Relaxed structures: F-43m SiC(100) on I4/mmm Sr3Ti2O7(001)

8 cells of SiC(100) on 5 of Sr3Ti2O7(001), with [001] along [2-10]; the film is strained by +0.1% and +0.1% in the plane and +0.0% along its normal. The learned potential PET-MAD placed the film on the substrate, for up to three pairs of terminations. DFT then relaxed up to 6 Å on each side of the interface, with the rest of the substrate held and the rest of the film rigid, and the same atoms of each slab alone.

The interface (72 C, 70 O, 72 Si, 30 Sr and 20 Ti atoms), relaxed in r2SCAN+rVV10:
264
Lattice="3.896 7.7921 0 -7.7921 3.896 0 0 0 53.76" pbc="T T F"
O -3.9 3.893 6.964
O -0.004 3.893 6.964
O -3.9 7.789 6.964
O -0.004 7.789 6.964
O 3.892 7.789 6.964
Sr -1.94 1.952 7.164
Sr -5.836 5.848 7.164
Sr -1.94 5.848 7.164
Sr 1.956 5.848 7.164
Sr -1.94 9.744 7.164
O -0.001 1.946 8.913
Ti -7.787 3.898 8.873
O -5.845 3.894 8.912
Ti -3.891 3.898 8.873
O -1.949 3.894 8.912
Ti 0.005 3.898 8.873
O 1.947 3.894 8.912
O -3.897 5.842 8.913
O -0.001 5.842 8.913
Ti -3.891 7.794 8.873
O -1.949 7.79 8.912
Ti 0.005 7.794 8.873
O 1.947 7.79 8.912
O -3.897 9.738 8.913
O -0.001 9.738 8.913
Sr -1.943 1.949 10.895
O -3.898 3.894 10.88
O -0.002 3.894 10.88
Sr -5.839 5.845 10.895
Sr -1.943 5.845 10.895
Sr 1.953 5.845 10.895
O -3.898 7.79 10.88
O -0.002 7.79 10.88
O 3.894 7.79 10.88
Sr -1.943 9.741 10.895
Ti 0 0 12.85
O -3.896 1.948 12.82
O 0 1.948 12.82
O -5.844 3.896 12.82
Ti -3.896 3.896 12.85
O -1.948 3.896 12.82
Ti 0 3.896 12.85
O 1.948 3.896 12.82
O -3.896 5.844 12.82
O 0 5.844 12.82
Ti -3.896 7.792 12.85
O -1.948 7.792 12.82
Ti 0 7.792 12.85
O 1.948 7.792 12.82
O -3.896 9.74 12.82
Sr -1.948 1.948 14.618
Sr -5.844 5.844 14.618
Sr -1.948 5.844 14.618
Sr 1.948 5.844 14.618
Sr -1.948 9.74 14.618
O 0 0 14.806
O -3.896 3.896 14.806
O 0 3.896 14.806
O -3.896 7.792 14.806
O 0 7.792 14.806
O -1.948 1.948 17.093
O -5.844 5.844 17.093
O -1.948 5.844 17.093
O 1.948 5.844 17.093
O -1.948 9.74 17.093
Sr 0 0 17.281
Sr -3.896 3.896 17.281
Sr 0 3.896 17.281
Sr -3.896 7.792 17.281
Sr 0 7.792 17.281
Ti -1.948 1.948 19.05
Ti -5.844 5.844 19.05
Ti -1.948 5.844 19.05
Ti 1.948 5.844 19.05
Ti -1.948 9.74 19.05
O -3.896 1.948 19.079
O 0 1.948 19.079
O -5.844 3.896 19.079
O -1.948 3.896 19.079
O 1.948 3.896 19.079
O -3.896 5.844 19.079
O 0 5.844 19.079
O -1.948 7.792 19.079
O 1.948 7.792 19.079
O -3.896 9.74 19.079
O -1.913 1.845 21.02
Sr -0.055 3.827 21.035
Sr -7.728 3.967 21.032
O -5.883 5.923 21.011
O -1.854 5.878 21.012
Sr -3.826 7.732 21.034
Sr -0.064 7.854 21.022
O -2.041 9.717 21.014
Sr -3.888 3.903 21.056
O 1.935 5.893 21.072
O -5.861 3.923 22.903
O -1.916 3.879 22.868
O -3.877 5.871 22.88
Ti 1.953 5.853 22.858
O -0.021 9.713 22.869
O -1.939 7.792 23.039
Ti -1.961 9.776 23.04
Ti -1.967 1.927 23.07
O -0.005 1.946 23.064
O 1.938 3.962 23.134
Ti -1.901 5.809 23.06
Ti -5.81 5.89 23.053
O 0.073 5.858 23.236
O -3.955 9.719 23.184
O 1.971 7.724 23.279
Sr -3.905 3.929 24.802
O -2.125 2.083 24.884
Sr -7.591 4.018 24.922
O -2.049 5.702 24.875
O -5.725 5.832 24.887
Sr -3.739 7.661 24.856
Sr -0.138 7.983 24.899
O -1.874 9.866 24.88
Sr -0.151 3.743 24.956
O 2.094 5.314 26.052
C -0.168 1.722 27.231
C 2.002 5.652 27.241
C -1.741 7.716 27.247
C -3.988 3.984 27.449
Si -1.571 1.315 28.315
Si 0.284 5.221 28.311
Si -4.148 10.23 28.314
Si 1.044 2.157 28.406
Si -5.374 3.275 28.361
Si -2.47 4.247 28.366
Si -2.961 7.309 28.436
Si -0.356 8.212 28.354
C 0.978 3.77 29.369
C -5.875 4.774 29.435
C -2.889 5.758 29.442
C -3.874 8.645 29.379
C -1.963 2.799 29.465
C 0.036 6.697 29.462
C 2.909 7.659 29.451
C -0.956 9.631 29.478
Si -3.409 2.338 30.542
Si -0.501 3.28 30.517
Si -7.336 4.266 30.538
Si -4.388 5.263 30.491
Si -1.416 6.229 30.546
Si 1.484 7.159 30.53
Si -5.347 8.151 30.467
Si -2.404 9.139 30.534
C 0.002 1.838 31.621
C -3.897 3.808 31.61
C -0.96 4.75 31.613
C 1.965 5.699 31.605
C -4.865 6.711 31.594
C -1.94 7.676 31.626
C 0.985 8.646 31.617
C -2.921 10.597 31.615
Si -1.459 1.345 32.701
Si -5.348 3.3 32.695
Si -2.432 4.27 32.696
Si 0.503 5.234 32.696
Si -6.322 6.218 32.692
Si -3.406 7.19 32.695
Si -0.473 8.166 32.701
Si -4.38 10.102 32.696
C -1.941 2.806 33.788
C 0.981 3.78 33.788
C -5.837 4.754 33.788
C -2.915 5.728 33.788
C 0.007 6.702 33.788
C 2.929 7.676 33.788
C -3.889 8.65 33.788
C -0.967 9.624 33.788
Si -3.402 2.319 34.875
Si -0.48 3.293 34.875
Si -7.298 4.267 34.875
Si -4.376 5.241 34.875
Si -1.454 6.215 34.875
Si 1.468 7.189 34.875
Si -5.35 8.163 34.875
Si -2.428 9.137 34.875
C 0.007 1.832 35.962
C -3.889 3.78 35.962
C -0.967 4.754 35.962
C 1.955 5.728 35.962
C -4.863 6.702 35.962
C -1.941 7.676 35.962
C 0.981 8.65 35.962
C -2.915 10.598 35.962
Si -1.454 1.345 37.049
Si -5.35 3.293 37.049
Si -2.428 4.267 37.049
Si 0.494 5.241 37.049
Si -6.324 6.215 37.049
Si -3.402 7.189 37.049
Si -0.48 8.163 37.049
Si -4.376 10.111 37.049
C -1.941 2.806 38.137
C 0.981 3.78 38.137
C -5.837 4.754 38.137
C -2.915 5.728 38.137
C 0.007 6.702 38.137
C 2.929 7.676 38.137
C -3.889 8.65 38.137
C -0.967 9.624 38.137
Si -3.402 2.319 39.224
Si -0.48 3.293 39.224
Si -7.298 4.267 39.224
Si -4.376 5.241 39.224
Si -1.454 6.215 39.224
Si 1.468 7.189 39.224
Si -5.35 8.163 39.224
Si -2.428 9.137 39.224
C 0.007 1.832 40.311
C -3.889 3.78 40.311
C -0.967 4.754 40.311
C 1.955 5.728 40.311
C -4.863 6.702 40.311
C -1.941 7.676 40.311
C 0.981 8.65 40.311
C -2.915 10.598 40.311
Si -1.454 1.343 41.389
Si -5.35 3.291 41.389
Si -2.428 4.267 41.389
Si 0.494 5.239 41.389
Si -6.324 6.215 41.389
Si -3.402 7.187 41.389
Si -0.48 8.163 41.389
Si -4.376 10.111 41.389
C -1.942 2.805 42.481
C 0.98 3.779 42.486
C -5.838 4.753 42.481
C -2.916 5.727 42.486
C 0.006 6.701 42.481
C 2.928 7.675 42.486
C -3.89 8.649 42.481
C -0.968 9.623 42.486
Si -3.393 2.323 43.559
Si -0.492 3.29 43.559
Si -7.289 4.271 43.559
Si -4.388 5.238 43.559
Si -1.445 6.219 43.559
Si 1.456 7.186 43.559
Si -5.341 8.167 43.559
Si -2.44 9.134 43.559
C 0.005 1.833 44.657
C -3.892 3.781 44.657
C -0.97 4.755 44.658
C 1.953 5.729 44.657
C -4.866 6.703 44.658
C -1.944 7.677 44.657
C 0.979 8.651 44.658
C -2.917 10.599 44.658
Si -1.369 1.087 45.699
Si -5.265 3.036 45.699
Si -2.512 4.514 45.713
Si 0.579 4.983 45.699
Si -6.408 6.462 45.713
Si -3.317 6.932 45.699
Si -0.564 8.41 45.713
Si -4.46 10.358 45.713
C 0.982 3.781 46.863
C -2.914 5.729 46.863
C 2.93 7.677 46.863
C -0.966 9.625 46.863

The strained slab of F-43m SiC(100) alone (72 C and 72 Si atoms), relaxed in r2SCAN+rVV10:
144
Lattice="3.896 7.7921 0 -7.7921 3.896 0 0 0 33.6" pbc="T T F"
C -0.129 2.302 7.058
C -4.026 4.25 7.058
C 1.819 6.198 7.058
C -2.078 8.146 7.057
Si -1.225 1.46 8.119
Si -5.121 3.408 8.12
Si -2.644 4.234 8.12
Si 0.723 5.356 8.12
Si -6.54 6.182 8.119
Si -3.174 7.304 8.119
Si -0.696 8.13 8.119
Si -4.591 10.078 8.12
C -1.967 2.835 9.188
C 1.02 3.83 9.188
C -5.862 4.783 9.187
C -2.877 5.778 9.188
C -0.018 6.731 9.188
C 2.967 7.727 9.188
C -3.915 8.679 9.188
C -0.929 9.674 9.188
Si -3.393 2.352 10.296
Si -0.476 3.341 10.255
Si -7.289 4.3 10.295
Si -4.373 5.289 10.256
Si -1.445 6.248 10.295
Si 1.472 7.237 10.255
Si -5.341 8.196 10.296
Si -2.425 9.185 10.255
C 0.011 1.879 11.36
C -3.885 3.827 11.36
C -0.959 4.788 11.367
C 1.959 5.776 11.36
C -4.855 6.736 11.367
C -1.937 7.724 11.36
C 0.99 8.684 11.367
C -2.907 10.632 11.367
Si -1.445 1.387 12.451
Si -5.341 3.335 12.451
Si -2.425 4.307 12.451
Si 0.503 5.282 12.451
Si -6.321 6.255 12.451
Si -3.393 7.231 12.451
Si -0.476 8.203 12.451
Si -4.373 10.151 12.451
C -1.935 2.847 13.538
C 0.987 3.821 13.538
C -5.831 4.795 13.538
C -2.909 5.769 13.538
C 0.013 6.743 13.538
C 2.935 7.717 13.538
C -3.883 8.691 13.538
C -0.961 9.665 13.538
Si -3.396 2.36 14.625
Si -0.474 3.334 14.625
Si -7.292 4.308 14.625
Si -4.37 5.282 14.625
Si -1.448 6.256 14.625
Si 1.474 7.23 14.625
Si -5.344 8.204 14.625
Si -2.422 9.178 14.625
C 0.013 1.873 15.713
C -3.883 3.821 15.713
C -0.961 4.795 15.713
C 1.961 5.769 15.713
C -4.857 6.743 15.713
C -1.935 7.717 15.713
C 0.987 8.691 15.713
C -2.909 10.639 15.713
Si -1.448 1.386 16.8
Si -5.344 3.334 16.8
Si -2.422 4.308 16.8
Si 0.5 5.282 16.8
Si -6.318 6.256 16.8
Si -3.396 7.23 16.8
Si -0.474 8.204 16.8
Si -4.37 10.152 16.8
C -1.935 2.847 17.887
C 0.987 3.821 17.887
C -5.831 4.795 17.887
C -2.909 5.769 17.887
C 0.013 6.743 17.887
C 2.935 7.717 17.887
C -3.883 8.691 17.887
C -0.961 9.665 17.887
Si -3.396 2.36 18.974
Si -0.474 3.334 18.974
Si -7.292 4.308 18.974
Si -4.37 5.282 18.974
Si -1.448 6.256 18.974
Si 1.474 7.23 18.974
Si -5.344 8.204 18.974
Si -2.422 9.178 18.974
C 0.013 1.873 20.062
C -3.883 3.821 20.062
C -0.961 4.795 20.062
C 1.961 5.769 20.062
C -4.857 6.743 20.062
C -1.935 7.717 20.062
C 0.987 8.691 20.062
C -2.909 10.639 20.062
Si -1.448 1.383 21.139
Si -5.344 3.332 21.139
Si -2.422 4.308 21.14
Si 0.5 5.279 21.139
Si -6.318 6.256 21.14
Si -3.396 7.227 21.139
Si -0.474 8.204 21.14
Si -4.37 10.152 21.14
C -1.935 2.845 22.231
C 0.986 3.819 22.237
C -5.832 4.793 22.231
C -2.91 5.768 22.237
C 0.013 6.741 22.231
C 2.934 7.716 22.237
C -3.883 8.689 22.231
C -0.962 9.664 22.237
Si -3.387 2.363 23.31
Si -0.486 3.33 23.309
Si -7.283 4.311 23.31
Si -4.382 5.278 23.309
Si -1.439 6.259 23.31
Si 1.462 7.226 23.309
Si -5.335 8.207 23.31
Si -2.434 9.175 23.309
C 0.011 1.873 24.407
C -3.885 3.821 24.407
C -0.963 4.795 24.408
C 1.959 5.769 24.407
C -4.859 6.743 24.408
C -1.937 7.717 24.407
C 0.985 8.691 24.408
C -2.911 10.639 24.408
Si -1.363 1.128 25.449
Si -5.259 3.076 25.449
Si 0.585 5.024 25.449
Si -3.311 6.972 25.449
Si -2.506 4.555 25.464
Si -6.402 6.503 25.464
Si -0.558 8.451 25.464
Si -4.454 10.399 25.464
C 0.988 3.821 26.613
C -2.908 5.769 26.613
C 2.936 7.717 26.613
C -0.96 9.665 26.613

The interface (72 C, 70 O, 72 Si, 30 Sr and 20 Ti atoms), relaxed in r2SCAN+rVV10:
264
Lattice="3.896 7.7921 0 -7.7921 3.896 0 0 0 53.76" pbc="T T F"
O -3.9 3.893 6.535
O -0.004 3.893 6.535
O -3.9 7.789 6.535
O -0.004 7.789 6.535
O 3.892 7.789 6.535
Sr -1.94 1.952 6.736
Sr -5.836 5.848 6.736
Sr -1.94 5.848 6.736
Sr 1.956 5.848 6.736
Sr -1.94 9.744 6.736
Ti -7.787 3.898 8.444
Ti -3.891 3.898 8.444
Ti 0.005 3.898 8.444
Ti -3.891 7.794 8.444
Ti 0.005 7.794 8.444
O -0.001 1.946 8.484
O -5.845 3.894 8.484
O -1.949 3.894 8.484
O 1.947 3.894 8.484
O -3.897 5.842 8.484
O -0.001 5.842 8.484
O -1.949 7.79 8.484
O 1.947 7.79 8.484
O -3.897 9.738 8.484
O -0.001 9.738 8.484
Sr -1.943 1.949 10.467
O -3.898 3.894 10.452
O -0.002 3.894 10.452
Sr -5.839 5.845 10.467
Sr -1.943 5.845 10.467
Sr 1.953 5.845 10.467
O -3.898 7.79 10.452
O -0.002 7.79 10.452
O 3.894 7.79 10.452
Sr -1.943 9.741 10.467
Ti 0 0 12.421
O -3.896 1.948 12.392
O 0 1.948 12.392
O -5.844 3.896 12.392
Ti -3.896 3.896 12.421
O -1.948 3.896 12.392
Ti 0 3.896 12.421
O 1.948 3.896 12.392
O -3.896 5.844 12.392
O 0 5.844 12.392
Ti -3.896 7.792 12.421
O -1.948 7.792 12.392
Ti 0 7.792 12.421
O 1.948 7.792 12.392
O -3.896 9.74 12.392
Sr -1.948 1.948 14.189
Sr -5.844 5.844 14.189
Sr -1.948 5.844 14.189
Sr 1.948 5.844 14.189
Sr -1.948 9.74 14.189
O 0 0 14.378
O -3.896 3.896 14.378
O 0 3.896 14.378
O -3.896 7.792 14.378
O 0 7.792 14.378
O -1.948 1.948 16.664
O -5.844 5.844 16.664
O -1.948 5.844 16.664
O 1.948 5.844 16.664
O -1.948 9.74 16.664
Sr 0 0 16.853
Sr -3.896 3.896 16.853
Sr 0 3.896 16.853
Sr -3.896 7.792 16.853
Sr 0 7.792 16.853
Ti -1.948 1.948 18.621
Ti -5.844 5.844 18.621
Ti -1.948 5.844 18.621
Ti 1.948 5.844 18.621
Ti -1.948 9.74 18.621
O -3.896 1.948 18.65
O 0 1.948 18.65
O -5.844 3.896 18.65
O -1.948 3.896 18.65
O 1.948 3.896 18.65
O -3.896 5.844 18.65
O 0 5.844 18.65
O -1.948 7.792 18.65
O 1.948 7.792 18.65
O -3.896 9.74 18.65
O -1.881 1.983 20.583
Sr -3.832 3.832 20.596
Sr -0.057 3.968 20.613
O -5.809 5.846 20.648
O -2.026 5.806 20.592
O 1.972 5.75 20.587
Sr 3.833 7.731 20.605
Sr -3.832 7.846 20.596
Sr 0.001 7.783 20.609
O -1.976 9.833 20.578
Ti -5.838 5.844 22.435
O -1.97 7.801 22.44
O -3.9 1.983 22.468
O 0.012 5.805 22.499
O 1.982 7.773 22.453
O -3.891 9.722 22.549
Ti -1.912 1.952 22.622
O -1.955 3.898 22.628
Ti 1.973 5.819 22.645
Ti -1.964 9.75 22.613
O 0.055 1.985 22.721
Ti -1.961 5.836 22.664
O -5.887 3.959 22.773
O -3.964 5.801 22.833
O -5.801 7.72 22.788
Sr 0.031 7.791 24.154
O -2.051 1.819 24.441
Sr -3.894 3.706 24.45
Sr 0.014 3.982 24.549
O 1.97 5.915 24.497
O -1.85 6.016 24.468
Sr 3.781 7.822 24.541
Sr -3.73 7.859 24.516
O -1.92 9.648 24.463
O -6.464 5.807 25.709
Si -0.388 7.777 27.04
Si -1.951 3.892 27.055
Si -6.481 5.787 27.323
Si -4.371 9.79 27.716
C 0.789 3.339 28.257
C -5.976 4.335 28.257
C 2.752 7.37 28.34
C -3.981 8.184 28.272
C -2.768 4.614 28.543
C -2.279 2.995 28.598
C -0.352 6.924 28.63
C -0.848 8.535 28.606
Si -5.526 7.724 29.32
Si -7.384 3.89 29.379
Si -4.497 4.701 29.358
Si -2.526 8.607 29.438
Si -3.515 1.898 29.499
Si -0.589 2.939 29.458
Si -1.577 5.773 29.511
Si 1.328 6.856 29.472
C -4.969 6.257 30.44
C -0.129 1.422 30.516
C 1.819 5.304 30.468
C -3.009 10.162 30.468
C -4.089 3.321 30.581
C -1.011 4.361 30.608
C -2.142 7.198 30.605
C 0.931 8.275 30.615
Si -5.506 2.85 31.648
Si -2.556 3.841 31.625
Si -6.432 5.786 31.585
Si -3.578 6.74 31.637
Si -0.605 7.736 31.634
Si -4.489 9.68 31.578
Si -1.533 0.933 31.663
Si 0.416 4.833 31.652
C -2.055 2.392 32.725
C 0.881 3.346 32.706
C -5.97 4.333 32.709
C -3.05 5.293 32.721
C -0.105 6.289 32.726
C 2.825 7.237 32.709
C -4.027 8.224 32.704
C -1.095 9.184 32.725
Si -3.522 1.891 33.803
Si -0.6 2.865 33.803
Si -7.418 3.839 33.803
Si -4.496 4.812 33.803
Si -1.574 5.787 33.803
Si 1.348 6.76 33.803
Si -5.47 7.735 33.803
Si -2.548 8.709 33.803
C -0.113 1.403 34.89
C -4.009 3.352 34.89
C -1.087 4.325 34.89
C 1.835 5.299 34.89
C -4.983 6.273 34.89
C -2.061 7.248 34.89
C 0.861 8.222 34.89
C -3.035 10.17 34.89
Si -1.574 0.916 35.978
Si -5.47 2.865 35.978
Si -2.548 3.838 35.978
Si 0.374 4.812 35.978
Si -6.444 5.787 35.978
Si -3.522 6.761 35.978
Si -0.6 7.735 35.978
Si -4.496 9.683 35.978
C -2.061 2.377 37.065
C 0.861 3.352 37.065
C -5.957 4.325 37.065
C -3.035 5.3 37.065
C -0.113 6.273 37.065
C 2.809 7.248 37.065
C -4.009 8.222 37.065
C -1.087 9.196 37.065
Si -3.522 1.891 38.152
Si -0.6 2.865 38.152
Si -7.418 3.839 38.152
Si -4.496 4.812 38.152
Si -1.574 5.787 38.152
Si 1.348 6.76 38.152
Si -5.47 7.735 38.152
Si -2.548 8.709 38.152
C -0.113 1.403 39.239
C -4.009 3.352 39.239
C -1.087 4.325 39.239
C 1.835 5.299 39.239
C -4.983 6.273 39.239
C -2.061 7.248 39.239
C 0.861 8.222 39.239
C -3.035 10.17 39.239
Si -1.574 0.916 40.327
Si -5.47 2.865 40.327
Si -2.548 3.838 40.327
Si 0.374 4.812 40.327
Si -6.444 5.787 40.327
Si -3.522 6.761 40.327
Si -0.6 7.735 40.327
Si -4.496 9.683 40.327
C -2.075 2.373 41.411
C 0.876 3.356 41.411
C -5.971 4.321 41.411
C -3.021 5.304 41.411
C -0.127 6.269 41.411
C 2.824 7.252 41.411
C -4.023 8.217 41.411
C -1.073 9.2 41.411
Si -3.522 1.889 42.532
Si -0.599 2.863 42.46
Si -7.418 3.837 42.532
Si -4.495 4.811 42.46
Si -1.574 5.785 42.532
Si 1.349 6.759 42.46
Si -5.47 7.733 42.532
Si -2.547 8.707 42.46
C -0.14 1.479 43.592
C -4.036 3.427 43.592
C -1.061 4.245 43.591
C 1.809 5.375 43.592
C -4.957 6.193 43.591
C -2.088 7.324 43.592
C 0.887 8.141 43.591
C -3.009 10.089 43.591
Si -1.574 0.914 44.696
Si -5.47 2.862 44.696
Si -2.548 3.837 44.696
Si 0.374 4.81 44.696
Si -6.444 5.785 44.696
Si -3.522 6.758 44.696
Si -0.6 7.733 44.696
Si -4.496 9.681 44.696
C -2.692 2.165 45.633
C 1.493 3.56 45.634
C -6.588 4.113 45.633
C -2.403 5.508 45.634
C -0.744 6.061 45.633
C 3.441 7.456 45.634
C -4.64 8.009 45.633
C -0.455 9.404 45.634
Si -3.528 1.897 47.274
Si -7.424 3.845 47.274
Si -1.58 5.793 47.274
Si -5.476 7.741 47.274

The strained slab of F-43m SiC(100) alone (72 C and 72 Si atoms), relaxed in r2SCAN+rVV10:
144
Lattice="3.896 7.7921 0 -7.7921 3.896 0 0 0 33.6" pbc="T T F"
Si -2.507 3.805 6.567
Si -6.404 5.754 6.565
Si -0.561 7.702 6.567
Si -4.457 9.65 6.568
C 1.123 2.65 8.232
C -2.244 3.013 8.233
C -2.773 4.595 8.233
C -6.142 4.962 8.232
C 3.071 6.544 8.235
C -0.297 6.909 8.233
C -0.827 8.491 8.235
C -4.194 8.857 8.233
Si -3.483 1.857 9.159
Si -0.56 2.832 9.161
Si -7.378 3.805 9.16
Si -4.458 4.778 9.159
Si -1.535 5.753 9.158
Si 1.386 6.728 9.162
Si -5.431 7.7 9.16
Si -2.511 8.675 9.161
C -0.155 1.343 10.268
C -4.053 3.29 10.268
C -0.966 4.321 10.269
C 1.791 5.238 10.268
C -4.861 6.266 10.268
C -2.104 7.185 10.268
C 0.982 8.217 10.271
C -2.913 10.164 10.27
Si -2.51 3.805 11.322
Si -6.404 5.753 11.322
Si -0.562 7.701 11.322
Si -4.458 9.649 11.321
Si -1.534 0.884 11.402
Si -5.43 2.832 11.402
Si 0.413 4.778 11.402
Si -3.483 6.727 11.401
C -2.026 2.359 12.449
C 0.906 3.302 12.45
C -5.923 4.307 12.45
C -2.99 5.252 12.449
C -0.078 6.254 12.449
C 2.854 7.199 12.449
C -3.974 8.203 12.449
C -1.042 9.147 12.45
Si -3.482 1.857 13.537
Si -0.56 2.83 13.537
Si -7.378 3.805 13.537
Si -4.456 4.779 13.537
Si -1.534 5.753 13.537
Si 1.388 6.726 13.537
Si -5.43 7.701 13.537
Si -2.508 8.675 13.537
C -0.073 1.369 14.624
C -3.969 3.317 14.624
C -1.047 4.292 14.624
C 1.875 5.265 14.624
C -4.943 6.239 14.624
C -2.021 7.214 14.624
C 0.901 8.188 14.624
C -2.995 10.136 14.624
Si -1.534 0.882 15.711
Si -5.43 2.83 15.711
Si -2.508 3.804 15.711
Si 0.414 4.778 15.711
Si -6.404 5.753 15.711
Si -3.482 6.726 15.711
Si -0.56 7.701 15.711
Si -4.456 9.649 15.711
C -2.021 2.344 16.799
C 0.901 3.317 16.799
C -5.917 4.292 16.799
C -2.995 5.266 16.799
C -0.073 6.239 16.799
C 2.849 7.214 16.799
C -3.969 8.188 16.799
C -1.047 9.162 16.799
Si -3.482 1.857 17.886
Si -0.56 2.83 17.886
Si -7.378 3.805 17.886
Si -4.456 4.779 17.886
Si -1.534 5.753 17.886
Si 1.388 6.726 17.886
Si -5.43 7.701 17.886
Si -2.508 8.675 17.886
C -0.073 1.369 18.973
C -3.969 3.317 18.973
C -1.047 4.292 18.973
C 1.875 5.265 18.973
C -4.943 6.239 18.973
C -2.021 7.214 18.973
C 0.901 8.188 18.973
C -2.995 10.136 18.973
Si -1.534 0.882 20.06
Si -5.43 2.83 20.06
Si -2.508 3.804 20.06
Si 0.414 4.778 20.06
Si -6.404 5.753 20.06
Si -3.482 6.726 20.06
Si -0.56 7.701 20.06
Si -4.456 9.649 20.06
C -2.035 2.339 21.145
C 0.915 3.322 21.145
C -5.931 4.287 21.145
C -2.981 5.27 21.145
C -0.087 6.235 21.145
C 2.863 7.218 21.145
C -3.983 8.183 21.145
C -1.033 9.166 21.145
Si -0.559 2.829 22.194
Si -4.455 4.777 22.194
Si 1.388 6.725 22.194
Si -2.508 8.673 22.194
Si -3.482 1.855 22.265
Si -7.378 3.803 22.265
Si -1.534 5.751 22.265
Si -5.43 7.699 22.265
C -0.1 1.445 23.325
C -3.996 3.393 23.325
C -1.021 4.211 23.325
C 1.848 5.341 23.325
C -4.918 6.159 23.325
C -2.048 7.29 23.325
C 0.927 8.107 23.325
C -2.969 10.055 23.325
Si -1.534 0.88 24.43
Si -5.43 2.828 24.43
Si -2.508 3.803 24.43
Si 0.414 4.776 24.43
Si -6.404 5.751 24.43
Si -3.482 6.724 24.43
Si -0.56 7.699 24.43
Si -4.456 9.647 24.43
C -2.652 2.131 25.367
C 1.533 3.526 25.367
C -6.548 4.079 25.367
C -2.363 5.474 25.367
C -0.704 6.027 25.367
C 3.481 7.422 25.367
C -4.6 7.975 25.367
C -0.415 9.37 25.367
Si -3.488 1.863 27.008
Si -7.384 3.811 27.008
Si -1.54 5.759 27.008
Si -5.436 7.707 27.008
